Relaxed structures from a DFT study of atomic H adsorbed on Ir(111) precovered with 11.6 F per nm²

They can include metastable forms and reference structures, such as a clean host or a free molecule. Learned potentials proposed many of the starting structures, and made any amorphous part.

A slab (F12HIr96), relaxed in rev-vdW-DF2 with the first 64 atoms held:
109
Lattice="10.9144 0 0 -5.4572 9.4522 0 0 0 27.5" pbc="T T F"
Ir 1.364 0.788 6
Ir 4.093 0.788 6
Ir 6.822 0.788 6
Ir 9.55 0.788 6
Ir 0 3.151 6
Ir 2.729 3.151 6
Ir 5.457 3.151 6
Ir 8.186 3.151 6
Ir -1.364 5.514 6
Ir 1.364 5.514 6
Ir 4.093 5.514 6
Ir 6.822 5.514 6
Ir -2.729 7.877 6
Ir 0 7.877 6
Ir 2.729 7.877 6
Ir 5.457 7.877 6
Ir 0 0 8.228
Ir 2.729 0 8.228
Ir 5.457 0 8.228
Ir 8.186 0 8.228
Ir -1.364 2.363 8.228
Ir 1.364 2.363 8.228
Ir 4.093 2.363 8.228
Ir 6.822 2.363 8.228
Ir -2.729 4.726 8.228
Ir 0 4.726 8.228
Ir 2.729 4.726 8.228
Ir 5.457 4.726 8.228
Ir -4.093 7.089 8.228
Ir -1.364 7.089 8.228
Ir 1.364 7.089 8.228
Ir 4.093 7.089 8.228
Ir 0 1.575 10.456
Ir 2.729 1.575 10.456
Ir 5.457 1.575 10.456
Ir 8.186 1.575 10.456
Ir -1.364 3.938 10.456
Ir 1.364 3.938 10.456
Ir 4.093 3.938 10.456
Ir 6.822 3.938 10.456
Ir -2.729 6.301 10.456
Ir 0 6.301 10.456
Ir 2.729 6.301 10.456
Ir 5.457 6.301 10.456
Ir -4.093 8.665 10.456
Ir -1.364 8.665 10.456
Ir 1.364 8.665 10.456
Ir 4.093 8.665 10.456
Ir 1.364 0.788 12.684
Ir 4.093 0.788 12.684
Ir 6.822 0.788 12.684
Ir 9.55 0.788 12.684
Ir 0 3.151 12.684
Ir 2.729 3.151 12.684
Ir 5.457 3.151 12.684
Ir 8.186 3.151 12.684
Ir -1.364 5.514 12.684
Ir 1.364 5.514 12.684
Ir 4.093 5.514 12.684
Ir 6.822 5.514 12.684
Ir -2.729 7.877 12.684
Ir 0 7.877 12.684
Ir 2.729 7.877 12.684
Ir 5.457 7.877 12.684
Ir 2.752 0.013 14.919
Ir 10.901 0.012 14.917
Ir 6.827 2.34 14.935
Ir -2.706 4.71 14.885
Ir 5.444 4.707 14.885
Ir -4.088 7.09 14.853
Ir -1.343 7.093 14.928
Ir 4.08 7.093 14.925
Ir -1.36 2.362 14.951
Ir 1.369 2.362 14.951
Ir 4.097 2.361 14.951
Ir 0.009 4.724 14.952
Ir 2.727 4.724 14.951
Ir 1.369 7.088 14.958
Ir 0.009 9.448 14.96
Ir 2.73 9.448 14.958
Ir -4.085 8.623 17.035
Ir 0.011 1.553 17.096
Ir 2.73 1.555 17.098
Ir 5.472 1.588 17.107
Ir 8.188 1.589 17.106
Ir 1.368 3.937 17.1
Ir -1.389 3.957 17.095
Ir 4.129 3.953 17.097
Ir 6.828 3.956 17.051
Ir -2.753 6.32 17.059
Ir -0.018 6.301 17.102
Ir 2.761 6.3 17.102
Ir 5.492 6.313 17.055
Ir -1.391 8.645 17.102
Ir 4.139 8.641 17.099
Ir 1.374 8.662 17.111
H 6.823 5.512 18.166
F 0.024 1.538 18.993
F 2.721 1.537 18.994
F 5.484 1.604 19.004
F 8.186 1.6 19.003
F 1.371 3.934 18.99
F -1.45 3.99 19.001
F 4.185 3.983 19.003
F -0.033 6.3 18.999
F 2.779 6.299 18.999
F -1.447 8.613 19.009
F 4.196 8.616 19.007
F 1.377 8.659 19.001

A slab (F12HIr96), relaxed in rev-vdW-DF2 with the first 64 atoms held:
109
Lattice="10.9144 0 0 -5.4572 9.4522 0 0 0 27.5" pbc="T T F"
Ir 1.364 0.788 6
Ir 4.093 0.788 6
Ir 6.822 0.788 6
Ir 9.55 0.788 6
Ir 0 3.151 6
Ir 2.729 3.151 6
Ir 5.457 3.151 6
Ir 8.186 3.151 6
Ir -1.364 5.514 6
Ir 1.364 5.514 6
Ir 4.093 5.514 6
Ir 6.822 5.514 6
Ir -2.729 7.877 6
Ir 0 7.877 6
Ir 2.729 7.877 6
Ir 5.457 7.877 6
Ir 0 0 8.228
Ir 2.729 0 8.228
Ir 5.457 0 8.228
Ir 8.186 0 8.228
Ir -1.364 2.363 8.228
Ir 1.364 2.363 8.228
Ir 4.093 2.363 8.228
Ir 6.822 2.363 8.228
Ir -2.729 4.726 8.228
Ir 0 4.726 8.228
Ir 2.729 4.726 8.228
Ir 5.457 4.726 8.228
Ir -4.093 7.089 8.228
Ir -1.364 7.089 8.228
Ir 1.364 7.089 8.228
Ir 4.093 7.089 8.228
Ir 0 1.575 10.456
Ir 2.729 1.575 10.456
Ir 5.457 1.575 10.456
Ir 8.186 1.575 10.456
Ir -1.364 3.938 10.456
Ir 1.364 3.938 10.456
Ir 4.093 3.938 10.456
Ir 6.822 3.938 10.456
Ir -2.729 6.301 10.456
Ir 0 6.301 10.456
Ir 2.729 6.301 10.456
Ir 5.457 6.301 10.456
Ir -4.093 8.665 10.456
Ir -1.364 8.665 10.456
Ir 1.364 8.665 10.456
Ir 4.093 8.665 10.456
Ir 1.364 0.788 12.684
Ir 4.093 0.788 12.684
Ir 6.822 0.788 12.684
Ir 9.55 0.788 12.684
Ir 0 3.151 12.684
Ir 2.729 3.151 12.684
Ir 5.457 3.151 12.684
Ir 8.186 3.151 12.684
Ir -1.364 5.514 12.684
Ir 1.364 5.514 12.684
Ir 4.093 5.514 12.684
Ir 6.822 5.514 12.684
Ir -2.729 7.877 12.684
Ir 0 7.877 12.684
Ir 2.729 7.877 12.684
Ir 5.457 7.877 12.684
Ir 0.021 0.003 14.933
Ir 5.448 0.005 14.923
Ir 8.19 0.004 14.852
Ir -1.333 2.371 14.92
Ir 6.819 2.369 14.925
Ir 2.74 4.702 14.933
Ir 1.36 7.069 14.88
Ir 4.12 7.077 14.892
Ir 1.376 2.355 14.964
Ir 4.1 2.359 14.96
Ir -2.72 4.724 14.952
Ir 0.008 4.722 14.95
Ir 5.465 4.728 14.955
Ir -4.085 7.09 14.955
Ir -1.363 7.086 14.951
Ir -2.725 9.449 14.964
Ir 8.197 1.524 17.038
Ir 2.738 6.342 17.041
Ir 1.424 8.658 17.034
Ir 5.51 1.546 17.099
Ir -0.02 1.554 17.11
Ir 2.746 1.571 17.111
Ir -1.357 3.917 17.097
Ir 6.84 3.912 17.096
Ir 1.385 3.955 17.107
Ir 4.098 3.953 17.105
Ir -2.718 6.298 17.099
Ir 0.05 6.319 17.094
Ir 5.431 6.319 17.105
Ir -4.107 8.662 17.111
Ir -1.322 8.66 17.099
Ir 4.05 8.665 17.108
H 4.119 8.644 18.705
F 5.57 1.516 19.006
F -0.032 1.564 19.015
F 2.756 1.57 19
F -1.363 3.9 18.994
F 6.855 3.891 18.992
F 1.401 3.978 19.003
F 4.096 3.961 19.001
F -2.708 6.294 18.988
F 5.413 6.301 19.01
F 0.125 6.362 19.002
F -4.081 8.662 19.005
F -1.295 8.657 18.995

A slab (F12HIr96), relaxed in rev-vdW-DF2 with the first 64 atoms held:
109
Lattice="10.9144 0 0 -5.4572 9.4522 0 0 0 27.5" pbc="T T F"
Ir 1.364 0.788 6
Ir 4.093 0.788 6
Ir 6.822 0.788 6
Ir 9.55 0.788 6
Ir 0 3.151 6
Ir 2.729 3.151 6
Ir 5.457 3.151 6
Ir 8.186 3.151 6
Ir -1.364 5.514 6
Ir 1.364 5.514 6
Ir 4.093 5.514 6
Ir 6.822 5.514 6
Ir -2.729 7.877 6
Ir 0 7.877 6
Ir 2.729 7.877 6
Ir 5.457 7.877 6
Ir 0 0 8.228
Ir 2.729 0 8.228
Ir 5.457 0 8.228
Ir 8.186 0 8.228
Ir -1.364 2.363 8.228
Ir 1.364 2.363 8.228
Ir 4.093 2.363 8.228
Ir 6.822 2.363 8.228
Ir -2.729 4.726 8.228
Ir 0 4.726 8.228
Ir 2.729 4.726 8.228
Ir 5.457 4.726 8.228
Ir -4.093 7.089 8.228
Ir -1.364 7.089 8.228
Ir 1.364 7.089 8.228
Ir 4.093 7.089 8.228
Ir 0 1.575 10.456
Ir 2.729 1.575 10.456
Ir 5.457 1.575 10.456
Ir 8.186 1.575 10.456
Ir -1.364 3.938 10.456
Ir 1.364 3.938 10.456
Ir 4.093 3.938 10.456
Ir 6.822 3.938 10.456
Ir -2.729 6.301 10.456
Ir 0 6.301 10.456
Ir 2.729 6.301 10.456
Ir 5.457 6.301 10.456
Ir -4.093 8.665 10.456
Ir -1.364 8.665 10.456
Ir 1.364 8.665 10.456
Ir 4.093 8.665 10.456
Ir 1.364 0.788 12.684
Ir 4.093 0.788 12.684
Ir 6.822 0.788 12.684
Ir 9.55 0.788 12.684
Ir 0 3.151 12.684
Ir 2.729 3.151 12.684
Ir 5.457 3.151 12.684
Ir 8.186 3.151 12.684
Ir -1.364 5.514 12.684
Ir 1.364 5.514 12.684
Ir 4.093 5.514 12.684
Ir 6.822 5.514 12.684
Ir -2.729 7.877 12.684
Ir 0 7.877 12.684
Ir 2.729 7.877 12.684
Ir 5.457 7.877 12.684
Ir -4.09 7.088 14.849
Ir 0.003 0.024 14.885
Ir 2.75 0.01 14.925
Ir 8.177 0.005 14.937
Ir 5.458 4.701 14.925
Ir 8.194 4.698 14.917
Ir -1.337 7.097 14.917
Ir 4.073 7.075 14.885
Ir -1.359 2.356 14.956
Ir 1.37 2.361 14.956
Ir 4.099 2.36 14.96
Ir 6.828 2.355 14.965
Ir 0.005 4.723 14.951
Ir 2.734 4.722 14.956
Ir 1.373 7.089 14.956
Ir 0.011 9.451 14.964
Ir -2.774 6.327 17.032
Ir 5.494 6.335 17.039
Ir -4.104 8.617 17.039
Ir 0.011 1.528 17.109
Ir 2.726 1.548 17.104
Ir 5.468 1.569 17.111
Ir 8.208 1.553 17.114
Ir 1.368 3.937 17.097
Ir -1.377 3.954 17.095
Ir 4.115 3.953 17.104
Ir 6.828 3.978 17.106
Ir -0.02 6.304 17.095
Ir 2.774 6.315 17.109
Ir -1.395 8.639 17.106
Ir 4.148 8.633 17.073
Ir 1.395 8.656 17.114
H 4.137 8.638 18.673
F 0.033 1.521 19.012
F 2.722 1.53 18.999
F 5.468 1.569 19
F 8.202 1.57 19.008
F 1.37 3.935 18.986
F -1.383 3.972 18.992
F 4.129 3.967 19
F 6.835 4.047 19.012
F -0.037 6.3 18.991
F 2.792 6.299 19.012
F -1.451 8.598 19.012
F 1.377 8.653 19.008

A slab (F12HIr96), relaxed in rev-vdW-DF2 with the first 64 atoms held:
109
Lattice="10.9144 0 0 -5.4572 9.4522 0 0 0 27.5" pbc="T T F"
Ir 1.364 0.788 6
Ir 4.093 0.788 6
Ir 6.822 0.788 6
Ir 9.55 0.788 6
Ir 0 3.151 6
Ir 2.729 3.151 6
Ir 5.457 3.151 6
Ir 8.186 3.151 6
Ir -1.364 5.514 6
Ir 1.364 5.514 6
Ir 4.093 5.514 6
Ir 6.822 5.514 6
Ir -2.729 7.877 6
Ir 0 7.877 6
Ir 2.729 7.877 6
Ir 5.457 7.877 6
Ir 0 0 8.228
Ir 2.729 0 8.228
Ir 5.457 0 8.228
Ir 8.186 0 8.228
Ir -1.364 2.363 8.228
Ir 1.364 2.363 8.228
Ir 4.093 2.363 8.228
Ir 6.822 2.363 8.228
Ir -2.729 4.726 8.228
Ir 0 4.726 8.228
Ir 2.729 4.726 8.228
Ir 5.457 4.726 8.228
Ir -4.093 7.089 8.228
Ir -1.364 7.089 8.228
Ir 1.364 7.089 8.228
Ir 4.093 7.089 8.228
Ir 0 1.575 10.456
Ir 2.729 1.575 10.456
Ir 5.457 1.575 10.456
Ir 8.186 1.575 10.456
Ir -1.364 3.938 10.456
Ir 1.364 3.938 10.456
Ir 4.093 3.938 10.456
Ir 6.822 3.938 10.456
Ir -2.729 6.301 10.456
Ir 0 6.301 10.456
Ir 2.729 6.301 10.456
Ir 5.457 6.301 10.456
Ir -4.093 8.665 10.456
Ir -1.364 8.665 10.456
Ir 1.364 8.665 10.456
Ir 4.093 8.665 10.456
Ir 1.364 0.788 12.684
Ir 4.093 0.788 12.684
Ir 6.822 0.788 12.684
Ir 9.55 0.788 12.684
Ir 0 3.151 12.684
Ir 2.729 3.151 12.684
Ir 5.457 3.151 12.684
Ir 8.186 3.151 12.684
Ir -1.364 5.514 12.684
Ir 1.364 5.514 12.684
Ir 4.093 5.514 12.684
Ir 6.822 5.514 12.684
Ir -2.729 7.877 12.684
Ir 0 7.877 12.684
Ir 2.729 7.877 12.684
Ir 5.457 7.877 12.684
Ir 0.003 0.002 14.946
Ir 6.813 2.349 14.894
Ir -1.341 2.363 14.918
Ir -2.705 4.716 14.884
Ir 5.441 4.718 14.884
Ir -4.087 7.106 14.887
Ir -1.342 7.096 14.932
Ir 4.084 7.092 14.928
Ir 2.733 9.43 14.922
Ir 2.738 0.003 14.953
Ir 1.375 2.36 14.956
Ir 4.09 2.355 14.951
Ir 0.012 4.727 14.952
Ir 2.729 4.722 14.955
Ir 1.368 7.081 14.957
Ir 0.005 9.448 14.953
Ir 8.181 1.6 17.039
Ir 5.483 6.286 17.046
Ir -0.021 1.574 17.098
Ir 2.74 1.57 17.101
Ir 5.499 1.59 17.102
Ir -1.392 3.934 17.099
Ir 1.369 3.938 17.105
Ir 4.134 3.945 17.101
Ir 6.844 3.924 17.052
Ir -2.736 6.287 17.053
Ir -0.013 6.295 17.105
Ir 2.763 6.297 17.105
Ir -4.088 8.631 17.099
Ir -1.363 8.647 17.104
Ir 1.386 8.677 17.108
Ir 4.103 8.661 17.098
H 6.824 5.498 18.152
F -0.045 1.573 18.996
F 2.742 1.569 18.992
F 5.564 1.624 19.01
F -1.483 3.928 19.016
F 1.371 3.934 18.996
F 4.193 3.978 19.008
F -0.03 6.292 19.002
F 2.783 6.299 19.002
F -4.091 8.567 19.006
F -1.368 8.631 19.001
F 1.405 8.697 19.004
F 4.1 8.667 19.002

A slab (F12HIr96), relaxed in rev-vdW-DF2 with the first 64 atoms held:
109
Lattice="10.9144 0 0 -5.4572 9.4522 0 0 0 27.5" pbc="T T F"
Ir 1.364 0.788 6
Ir 4.093 0.788 6
Ir 6.822 0.788 6
Ir 9.55 0.788 6
Ir 0 3.151 6
Ir 2.729 3.151 6
Ir 5.457 3.151 6
Ir 8.186 3.151 6
Ir -1.364 5.514 6
Ir 1.364 5.514 6
Ir 4.093 5.514 6
Ir 6.822 5.514 6
Ir -2.729 7.877 6
Ir 0 7.877 6
Ir 2.729 7.877 6
Ir 5.457 7.877 6
Ir 0 0 8.228
Ir 2.729 0 8.228
Ir 5.457 0 8.228
Ir 8.186 0 8.228
Ir -1.364 2.363 8.228
Ir 1.364 2.363 8.228
Ir 4.093 2.363 8.228
Ir 6.822 2.363 8.228
Ir -2.729 4.726 8.228
Ir 0 4.726 8.228
Ir 2.729 4.726 8.228
Ir 5.457 4.726 8.228
Ir -4.093 7.089 8.228
Ir -1.364 7.089 8.228
Ir 1.364 7.089 8.228
Ir 4.093 7.089 8.228
Ir 0 1.575 10.456
Ir 2.729 1.575 10.456
Ir 5.457 1.575 10.456
Ir 8.186 1.575 10.456
Ir -1.364 3.938 10.456
Ir 1.364 3.938 10.456
Ir 4.093 3.938 10.456
Ir 6.822 3.938 10.456
Ir -2.729 6.301 10.456
Ir 0 6.301 10.456
Ir 2.729 6.301 10.456
Ir 5.457 6.301 10.456
Ir -4.093 8.665 10.456
Ir -1.364 8.665 10.456
Ir 1.364 8.665 10.456
Ir 4.093 8.665 10.456
Ir 1.364 0.788 12.684
Ir 4.093 0.788 12.684
Ir 6.822 0.788 12.684
Ir 9.55 0.788 12.684
Ir 0 3.151 12.684
Ir 2.729 3.151 12.684
Ir 5.457 3.151 12.684
Ir 8.186 3.151 12.684
Ir -1.364 5.514 12.684
Ir 1.364 5.514 12.684
Ir 4.093 5.514 12.684
Ir 6.822 5.514 12.684
Ir -2.729 7.877 12.684
Ir 0 7.877 12.684
Ir 2.729 7.877 12.684
Ir 5.457 7.877 12.684
Ir 2.739 0.017 14.887
Ir 10.901 0.007 14.924
Ir 1.366 2.351 14.923
Ir -0.006 4.708 14.892
Ir 2.749 4.732 14.924
Ir -1.358 7.086 14.854
Ir 1.393 7.097 14.919
Ir 6.811 7.077 14.888
Ir 8.183 0.004 14.957
Ir 4.096 2.367 14.951
Ir 6.822 2.362 14.96
Ir 9.546 2.362 14.952
Ir 5.46 4.72 14.957
Ir 8.18 4.724 14.955
Ir 4.1 7.09 14.951
Ir 0.004 9.449 14.957
Ir -4.079 8.668 17.017
Ir 0.03 1.573 17.104
Ir 2.725 1.561 17.099
Ir 5.446 1.555 17.107
Ir 8.195 1.571 17.106
Ir 1.353 3.949 17.067
Ir 4.08 3.935 17.103
Ir -1.358 3.95 17.104
Ir 6.833 3.953 17.108
Ir -2.683 6.323 17.057
Ir 0.009 6.277 17.053
Ir 2.747 6.305 17.099
Ir 5.503 6.32 17.102
Ir -1.355 8.612 17.058
Ir 1.349 8.642 17.11
Ir 4.124 8.666 17.101
H 0.714 5.157 18.256
F -2.257 7.615 18.772
F 2.726 1.437 19.008
F 5.441 1.531 19.002
F 0.054 1.576 19.009
F 8.197 1.569 18.996
F 4.057 3.935 19.003
F -1.346 4.01 19.02
F 6.846 3.966 19.003
F 2.759 6.3 19.006
F 5.605 6.378 19.005
F 1.299 8.598 19.013
F 4.157 8.669 18.999
